Relaxed structures from a DFT study of the Σ9 (5 5 11)/(1 1 13)[1-10] asymmetric tilt grain boundary in fcc Rh

They can include metastable forms and reference structures, such as a clean host or a free molecule. Learned potentials proposed many of the starting structures, and made any amorphous part.

One form of the boundary (Rh98), relaxed in r2SCAN:
98
Lattice="2.6874 0 0 1.3437 17.5714 -0.003 0 6.4149 28.8578" pbc="T T T"
Rh 1.344 14.3 0.217
Rh 1.344 7.703 0.452
Rh 1.344 1.125 0.665
Rh 2.687 12.131 0.995
Rh 2.687 5.551 1.318
Rh 1.344 16.54 1.674
Rh 1.344 9.971 1.849
Rh 1.344 3.387 2.099
Rh 2.687 14.398 2.573
Rh 2.687 7.812 2.762
Rh 2.687 1.213 2.998
Rh 1.344 12.261 3.279
Rh 1.344 5.686 3.676
Rh 2.687 10.057 4.143
Rh 2.687 16.642 4.064
Rh 2.687 3.571 4.352
Rh 1.344 14.415 4.955
Rh 1.344 7.907 5.106
Rh 1.344 1.449 5.235
Rh 1.344 11.675 5.741
Rh 2.687 5.81 6.116
Rh 2.687 9.558 6.74
Rh 2.687 16.001 6.703
Rh 2.687 3.24 6.843
Rh 2.687 13.394 7.172
Rh 1.344 18.178 7.278
Rh 1.344 7.566 7.849
Rh 1.344 4.97 8.341
Rh 1.344 11.194 8.305
Rh 1.344 2.301 8.887
Rh 1.344 14.986 8.902
Rh 2.687 17.231 9.325
Rh 2.687 9.286 9.557
Rh 2.687 12.86 9.734
Rh 2.687 6.646 10.007
Rh 2.687 3.996 10.465
Rh 1.344 18.9 10.95
Rh 1.344 11.018 11.307
Rh 1.344 16.281 11.362
Rh 1.344 8.323 11.7
Rh 1.344 13.79 11.652
Rh 1.344 5.613 12.097
Rh 1.344 2.944 12.558
Rh 2.687 17.858 13.03
Rh 2.687 9.933 13.424
Rh 2.687 15.228 13.426
Rh 2.687 12.566 13.485
Rh 2.687 7.206 13.736
Rh 2.687 4.537 14.201
Rh 1.344 19.444 14.657
Rh 1.344 16.775 15.123
Rh 1.344 8.753 15.433
Rh 1.344 11.416 15.374
Rh 1.344 14.048 15.434
Rh 1.344 6.124 15.829
Rh 2.687 21.037 16.301
Rh 2.687 18.369 16.762
Rh 2.687 10.192 17.207
Rh 2.687 15.658 17.159
Rh 2.687 7.7 17.497
Rh 2.687 12.963 17.551
Rh 2.687 5.082 17.909
Rh 1.344 19.986 18.394
Rh 1.344 17.335 18.852
Rh 1.344 11.122 19.125
Rh 1.344 14.695 19.302
Rh 1.344 6.751 19.534
Rh 2.687 8.996 19.957
Rh 2.687 21.681 19.971
Rh 2.687 19.011 20.518
Rh 2.687 12.788 20.554
Rh 2.687 16.415 21.01
Rh 2.687 5.803 21.581
Rh 1.344 10.588 21.687
Rh 1.344 20.741 22.016
Rh 1.344 14.423 22.119
Rh 1.344 7.98 22.156
Rh 1.344 18.172 22.743
Rh 2.687 12.306 23.118
Rh 2.687 22.532 23.624
Rh 2.687 16.075 23.753
Rh 2.687 9.566 23.904
Rh 1.344 20.41 24.507
Rh 1.344 13.925 24.715
Rh 1.344 7.34 24.795
Rh 2.687 18.295 25.183
Rh 2.687 11.72 25.58
Rh 1.344 22.768 25.861
Rh 1.344 16.169 26.096
Rh 1.344 9.583 26.286
Rh 2.687 20.595 26.759
Rh 2.687 14.01 27.01
Rh 2.687 7.442 27.185
Rh 1.344 18.43 27.54
Rh 1.344 11.851 27.864
Rh 2.687 22.856 28.194
Rh 2.687 16.278 28.407
Rh 2.687 9.682 28.642

One form of the boundary (Rh99), relaxed in r2SCAN:
99
Lattice="2.6874 0 0 1.3437 17.5714 -0.0015 0 7.4832 29.0909" pbc="T T T"
Rh 0.672 5.49 0.112
Rh 2.016 16.493 0.496
Rh 2.016 9.927 0.744
Rh 2.016 3.331 0.946
Rh 3.359 14.34 1.386
Rh 0.672 7.757 1.572
Rh 0.672 1.175 1.835
Rh 2.016 12.188 2.219
Rh 2.016 5.599 2.43
Rh 3.359 16.592 2.83
Rh 3.359 10.027 3.052
Rh 0.672 3.441 3.246
Rh 2.016 14.443 3.726
Rh 2.016 7.86 3.871
Rh 2.016 1.275 4.153
Rh 3.359 12.274 4.565
Rh 0.672 5.721 4.775
Rh 2.016 16.715 5.239
Rh 2.016 10.108 5.348
Rh 2.016 3.628 5.501
Rh 3.359 14.547 6.071
Rh 0.672 7.895 6.179
Rh 2.016 19.087 6.383
Rh 2.016 12.288 6.883
Rh 2.016 5.822 7.24
Rh 2.016 9.413 7.812
Rh 2.016 16.009 7.912
Rh 2.016 3.281 7.993
Rh 3.359 18.216 8.419
Rh 3.359 13.803 8.682
Rh 3.359 11.224 8.933
Rh 0.672 7.567 9.032
Rh 0.672 5.02 9.491
Rh 2.016 19.948 10.032
Rh 2.016 17.363 10.447
Rh 2.016 14.891 10.632
Rh 2.016 9.443 10.668
Rh 2.016 12.321 10.825
Rh 2.016 6.687 11.16
Rh 2.016 4.025 11.627
Rh 3.359 18.936 12.105
Rh 3.359 16.32 12.468
Rh 0.672 10.986 12.632
Rh 3.359 13.721 12.631
Rh 0.672 8.324 12.808
Rh 0.672 5.621 13.257
Rh 2.016 20.517 13.724
Rh 2.016 17.85 14.201
Rh 2.016 12.526 14.546
Rh 2.016 15.205 14.487
Rh 2.016 9.847 14.605
Rh 2.016 7.202 14.891
Rh 2.016 4.535 15.367
Rh 3.359 19.431 15.835
Rh 3.359 16.728 16.284
Rh 0.672 11.331 16.461
Rh 3.359 14.066 16.46
Rh 0.672 8.732 16.624
Rh 0.672 6.116 16.987
Rh 2.016 21.027 17.464
Rh 2.016 18.365 17.932
Rh 2.016 12.731 18.266
Rh 2.016 15.609 18.423
Rh 2.016 10.161 18.46
Rh 2.016 7.689 18.644
Rh 2.016 5.104 19.06
Rh 3.359 20.032 19.601
Rh 3.359 17.485 20.059
Rh 0.672 13.828 20.158
Rh 0.672 11.249 20.41
Rh 0.672 6.836 20.672
Rh 2.016 21.771 21.099
Rh 2.016 9.044 21.18
Rh 2.016 15.639 21.28
Rh 2.016 19.23 21.852
Rh 2.016 12.764 22.208
Rh 2.016 5.965 22.708
Rh 3.359 17.157 22.912
Rh 0.672 10.505 23.021
Rh 2.016 21.424 23.591
Rh 2.016 14.944 23.743
Rh 2.016 8.337 23.853
Rh 3.359 19.331 24.317
Rh 0.672 12.778 24.526
Rh 2.016 23.778 24.938
Rh 2.016 17.193 25.221
Rh 2.016 10.609 25.366
Rh 3.359 21.611 25.845
Rh 0.672 15.025 26.04
Rh 0.672 8.46 26.262
Rh 2.016 19.453 26.661
Rh 2.016 12.864 26.872
Rh 3.359 23.878 27.256
Rh 3.359 17.295 27.52
Rh 0.672 10.712 27.706
Rh 2.016 21.721 28.146
Rh 2.016 15.126 28.348
Rh 2.016 8.559 28.596
Rh 3.359 19.562 28.98

One form of the boundary (Rh98), relaxed in r2SCAN:
98
Lattice="2.6874 0 0 1.3437 17.5714 -0.0026 0 7.6699 28.9458" pbc="T T T"
Rh 2.687 14.282 0.154
Rh 2.687 7.704 0.479
Rh 2.687 1.132 0.692
Rh 1.344 12.125 0.954
Rh 1.344 5.558 1.376
Rh 2.687 16.547 1.635
Rh 2.687 9.967 1.841
Rh 2.687 3.402 2.163
Rh 1.344 14.388 2.478
Rh 1.344 7.814 2.815
Rh 1.344 1.224 3.007
Rh 2.687 12.232 3.276
Rh 2.687 5.695 3.741
Rh 1.344 16.603 3.97
Rh 1.344 10.108 4.11
Rh 1.344 3.488 4.452
Rh 2.687 14.462 4.82
Rh 2.687 8.04 5.193
Rh 1.344 18.843 5.285
Rh 1.344 12.297 5.574
Rh 1.344 5.93 6.131
Rh 2.687 16.636 6.406
Rh 2.687 3.702 6.672
Rh 1.344 9.915 6.654
Rh 1.344 14.373 7.172
Rh 2.687 19.045 7.462
Rh 2.687 11.882 7.837
Rh 2.687 8.16 7.964
Rh 2.687 5.634 8.469
Rh 2.687 3.015 9.096
Rh 2.687 15.526 9.118
Rh 1.344 17.817 9.322
Rh 1.344 10.114 9.564
Rh 1.344 13.197 9.66
Rh 1.344 7.356 10.108
Rh 1.344 4.698 10.588
Rh 2.687 19.508 11.025
Rh 2.687 16.914 11.398
Rh 2.687 11.673 11.455
Rh 2.687 14.377 11.566
Rh 2.687 9.016 11.729
Rh 2.687 6.298 12.201
Rh 2.687 3.577 12.629
Rh 1.344 18.466 13.076
Rh 1.344 15.814 13.399
Rh 1.344 10.556 13.533
Rh 1.344 13.166 13.472
Rh 1.344 7.899 13.811
Rh 1.344 5.182 14.249
Rh 2.687 20.055 14.698
Rh 2.687 17.338 15.136
Rh 2.687 14.681 15.413
Rh 2.687 9.423 15.548
Rh 2.687 12.071 15.475
Rh 2.687 6.771 15.871
Rh 1.344 21.66 16.318
Rh 1.344 18.939 16.746
Rh 1.344 16.221 17.217
Rh 1.344 10.86 17.381
Rh 1.344 8.323 17.549
Rh 1.344 13.564 17.492
Rh 1.344 5.729 17.922
Rh 2.687 20.539 18.359
Rh 2.687 17.881 18.839
Rh 2.687 12.04 19.287
Rh 2.687 15.123 19.382
Rh 2.687 7.42 19.625
Rh 1.344 9.711 19.829
Rh 1.344 22.222 19.851
Rh 1.344 19.603 20.478
Rh 1.344 17.077 20.983
Rh 1.344 13.355 21.11
Rh 1.344 6.192 21.485
Rh 2.687 10.864 21.775
Rh 2.687 15.322 22.293
Rh 1.344 21.536 22.275
Rh 1.344 8.602 22.541
Rh 2.687 19.307 22.816
Rh 2.687 12.94 23.373
Rh 2.687 6.395 23.662
Rh 1.344 17.197 23.754
Rh 1.344 10.776 24.127
Rh 2.687 21.75 24.495
Rh 2.687 15.13 24.837
Rh 2.687 8.634 24.977
Rh 1.344 19.543 25.206
Rh 1.344 13.005 25.671
Rh 2.687 24.014 25.94
Rh 2.687 17.423 26.132
Rh 2.687 10.849 26.469
Rh 1.344 21.835 26.784
Rh 1.344 15.271 27.106
Rh 1.344 8.69 27.312
Rh 2.687 19.679 27.571
Rh 2.687 13.112 27.993
Rh 1.344 24.105 28.255
Rh 1.344 17.533 28.468
Rh 1.344 10.955 28.793
